Relaxed surfaces of Cu2BeSiTe4 (I-4)

Miller indices refer to the conventional cell with roughly a = 5.8 Å, c = 11.6 Å. A slab's termination, or an adsorbate's site, needn't be the most stable one. Unless it was free, the lattice is the bulk crystal's, which may come from another functional.

A (100) slab (4 Be, 8 Cu, 4 Si and 16 Te atoms), relaxed in r2SCAN+rVV10:
32
Lattice="5.8715 0 0 0 11.4885 0 0 0 25.9272" pbc="T T F"
Te 1.178 9.306 7.111
Te 5.009 7.28 7.324
Be 2.937 8.433 8.639
Si 0.569 5.501 8.743
Cu 0.46 10.94 8.841
Cu 2.177 3.883 8.946
Te 1.39 1.551 9.926
Te 4.26 10.055 9.941
Te 4.478 4.324 9.985
Te 1.629 7.246 10.263
Be 5.777 2.864 11.427
Si 2.873 0.081 11.454
Cu 5.828 8.725 11.472
Cu 3.062 5.677 11.603
Te 4.388 1.52 12.881
Te 1.399 4.276 12.926
Te 4.42 7.264 13.046
Te 1.537 10.021 13.001
Cu 5.745 11.421 14.325
Cu 2.98 2.981 14.455
Si 0.063 5.825 14.474
Be 3.031 8.608 14.5
Te 1.307 1.501 15.664
Te 4.329 10.068 15.942
Te 4.548 4.31 15.987
Te 1.545 7.295 16.001
Cu 0.759 9.627 16.982
Cu 2.476 5.196 17.086
Si 2.367 11.246 17.184
Be 5.87 2.689 17.288
Te 3.799 1.535 18.603
Te 1.758 3.562 18.816

A (110) slab (3 Be, 6 Cu, 3 Si and 12 Te atoms), relaxed in r2SCAN+rVV10 with the first 8 atoms held:
24
Lattice="7.0876 0 0 -2.2235 6.7298 0 0 0 24.7041" pbc="T T F"
Cu 0 0 11.341
Te 0.014 2.558 11.282
Si 2.432 3.365 11.341
Te 2.439 5.914 11.4
Be 3.544 0 13.417
Te 3.603 2.446 13.411
Cu -1.112 3.365 13.417
Te -0.983 5.906 13.422
Te 2.432 5.802 6.718
Te -0.231 2.508 7.2
Cu 1.988 3.569 7.745
Si 6.349 0.204 8.154
Cu 4.028 0.019 9.039
Te -0.898 5.934 9.237
Te 3.724 2.611 9.283
Be -1.062 3.51 9.27
Te 2.457 5.853 15.377
Si 7.069 0.028 15.488
Te 0.079 2.573 15.532
Cu 2.611 3.257 15.68
Cu 3.187 0.357 16.961
Be 5.501 3.499 16.982
Te -1.182 5.844 17.558
Te 3.607 2.606 17.922

A (102) slab (5 Be, 10 Cu, 5 Si and 20 Te atoms), relaxed in r2SCAN+rVV10 with the first 8 atoms held:
40
Lattice="5.8715 0 0 0 16.4282 0 0 0 22.6041" pbc="T T F"
Te 4.358 5.972 11.236
Cu 0 3.927 11.299
Cu 0 8.034 11.299
Te 4.442 10.156 11.304
Be 0 12.141 11.299
Te 4.449 14.132 11.289
Si 0 16.248 11.299
Te 4.366 1.877 11.368
Te 4.495 1.722 6.781
Te 4.345 14.342 6.917
Te 4.114 10.096 7.05
Te 4.187 5.846 7.26
Cu 5.353 12.198 7.706
Be 5.482 16.18 7.723
Cu 5.322 8.023 7.778
Si 5.056 3.672 8.243
Cu 3.261 2.086 9.053
Cu 3.061 14.246 9.118
Te 1.502 3.969 9.243
Te 1.46 8.03 9.246
Si 2.898 10.156 9.22
Te 1.502 16.334 9.205
Be 2.868 6.102 9.259
Te 1.425 12.237 9.293
Te 1.512 3.816 13.377
Si 2.902 5.944 13.353
Te 1.544 8.144 13.351
Te 1.232 12.122 13.353
Te 1.515 16.194 13.38
Be 2.979 1.79 13.462
Cu 3.16 14.006 13.511
Cu 3.156 10.359 13.55
Si 4.791 12.089 14.496
Be 5.501 8.041 14.737
Cu 5.322 16.005 14.818
Cu 5.379 3.813 14.857
Te 4.345 6.056 15.421
Te 4.194 1.731 15.486
Te 4.421 9.913 15.764
Te 4.153 14.05 15.883

A (001) slab (6 Be, 12 Cu, 6 Si and 24 Te atoms), relaxed in r2SCAN+rVV10 with the first 28 atoms held:
48
Lattice="5.8715 0 0 0 11.7431 0 0 0 31.4928" pbc="T T F"
Te 1.422 1.506 11.387
Te 4.449 4.366 11.387
Te 1.422 7.377 11.387
Te 4.449 10.237 11.387
Si 0 0 12.874
Cu 2.936 2.936 12.874
Si 0 5.872 12.874
Cu 2.936 8.807 12.874
Te 4.366 1.422 14.362
Te 1.506 4.449 14.362
Te 4.366 7.294 14.362
Te 1.506 10.321 14.362
Be 2.936 0 15.746
Cu 0 2.936 15.746
Be 2.936 5.872 15.746
Cu 0 8.807 15.746
Te 1.514 1.43 17.131
Te 4.358 4.442 17.131
Te 1.514 7.302 17.131
Te 4.358 10.313 17.131
Cu 0 0 18.619
Si 2.936 2.936 18.619
Cu 0 5.872 18.619
Si 2.936 8.807 18.619
Te 4.442 1.514 20.106
Te 1.43 4.358 20.106
Te 4.442 7.385 20.106
Te 1.43 10.229 20.106
Si 3.405 9.749 7.805
Cu 4.763 11.487 7.938
Te 1.805 3.922 8.514
Te 4.11 2.074 8.579
Te 4.213 7.5 8.604
Te 1.112 10.366 8.623
Cu 2.997 0.027 9.843
Be 0.062 3 9.997
Cu 2.8 5.752 9.956
Be 5.797 8.719 10.006
Cu 2.82 0.073 21.544
Be 5.856 8.898 21.472
Be 0.048 2.8 21.575
Cu 3.08 5.775 21.589
Te 1.297 7.297 22.807
Te 4.685 10.553 22.814
Te 0.97 1.001 23.004
Te 4.373 4.099 23.076
Si 4.786 6.528 23.398
Cu 3.532 8.366 23.696

A (001) slab (8 Be, 16 Cu, 8 Si and 32 Te atoms), relaxed in r2SCAN+rVV10 with the first 20 atoms held:
64
Lattice="5.8715 0 0 0 11.7431 0 0 0 37.237" pbc="T T F"
Be 2.936 0 15.746
Cu 0 2.936 15.746
Be 2.936 5.872 15.746
Cu 0 8.807 15.746
Te 1.514 1.43 17.131
Te 4.358 4.442 17.131
Te 1.514 7.302 17.131
Te 4.358 10.313 17.131
Cu 0 0 18.619
Si 2.936 2.936 18.619
Cu 0 5.872 18.619
Si 2.936 8.807 18.619
Te 4.442 1.514 20.106
Te 1.43 4.358 20.106
Te 4.442 7.385 20.106
Te 1.43 10.229 20.106
Cu 2.936 0 21.491
Be 0 2.936 21.491
Cu 2.936 5.872 21.491
Be 0 8.807 21.491
Si 3.386 9.758 7.818
Cu 4.761 11.484 7.902
Te 1.852 3.878 8.516
Te 4.149 2.053 8.624
Te 4.212 7.508 8.597
Te 1.086 10.352 8.625
Cu 3.004 11.717 9.824
Cu 2.839 5.726 9.934
Be 0.12 2.989 10.033
Be 5.775 8.717 10.032
Te 1.43 7.332 11.348
Te 1.459 1.441 11.381
Te 4.514 4.404 11.4
Te 4.398 10.215 11.423
Cu 2.954 2.944 12.85
Si 0.008 5.901 12.898
Cu 2.88 8.774 12.878
Si 5.859 11.73 12.877
Te 4.367 1.43 14.358
Te 1.518 4.449 14.355
Te 4.354 7.308 14.373
Te 1.492 10.314 14.369
Te 1.428 7.373 22.85
Te 1.424 1.513 22.898
Te 4.43 4.331 22.87
Te 4.452 10.262 22.872
Si 5.869 5.855 24.31
Cu 2.896 8.851 24.328
Si 5.861 0.016 24.389
Cu 2.995 2.858 24.421
Te 4.422 7.352 25.73
Te 1.564 4.486 25.805
Te 1.45 10.308 25.858
Te 4.4 1.378 25.982
Be 2.993 6.019 27.12
Cu 0.234 2.876 27.341
Cu 5.741 8.86 27.297
Be 2.952 11.558 27.354
Te 4.279 4.42 28.483
Te 1.77 7.6 28.505
Te 3.877 9.747 28.765
Te 1.483 1.193 28.863
Si 1.912 3.629 29.126
Cu 0.622 5.437 29.44

A (100) slab (6 Be, 12 Cu, 6 Si and 24 Te atoms), relaxed in r2SCAN+rVV10 with the first 20 atoms held:
48
Lattice="5.8715 0 0 0 11.4885 0 0 0 31.7988" pbc="T T F"
Te 4.442 1.487 12.918
Te 1.422 4.257 12.926
Te 4.366 7.232 13.009
Te 1.514 10.001 13.002
Cu 0 0 14.432
Cu 2.936 2.872 14.432
Si 0 5.744 14.432
Be 2.936 8.616 14.432
Te 1.43 1.487 15.945
Te 4.449 4.257 15.937
Te 1.506 7.232 15.854
Te 4.358 10.001 15.861
Si 2.936 0 17.367
Be 0 2.872 17.367
Cu 2.936 5.744 17.367
Cu 0 8.616 17.367
Te 4.442 1.487 18.789
Te 1.422 4.257 18.797
Te 4.366 7.232 18.881
Te 1.514 10.001 18.873
Te 1.177 9.288 7.115
Te 5.009 7.259 7.312
Be 2.937 8.411 8.64
Si 0.57 5.48 8.736
Cu 0.483 10.919 8.863
Cu 2.184 3.871 8.967
Te 4.268 10.029 9.936
Te 1.429 1.521 9.96
Te 4.501 4.273 9.976
Te 1.619 7.226 10.257
Si 2.914 0.047 11.483
Be 5.82 2.844 11.452
Cu 5.811 8.691 11.48
Cu 3.053 5.63 11.551
Cu 5.754 11.375 20.248
Cu 2.997 2.947 20.319
Si 0.022 5.791 20.316
Be 2.987 8.589 20.347
Te 1.317 1.481 21.542
Te 1.507 7.265 21.839
Te 4.306 10.017 21.822
Te 4.54 4.285 21.863
Cu 0.752 9.616 22.831
Cu 2.453 5.175 22.936
Si 2.365 11.224 23.063
Be 5.87 2.667 23.159
Te 3.798 1.514 24.487
Te 1.759 3.544 24.684
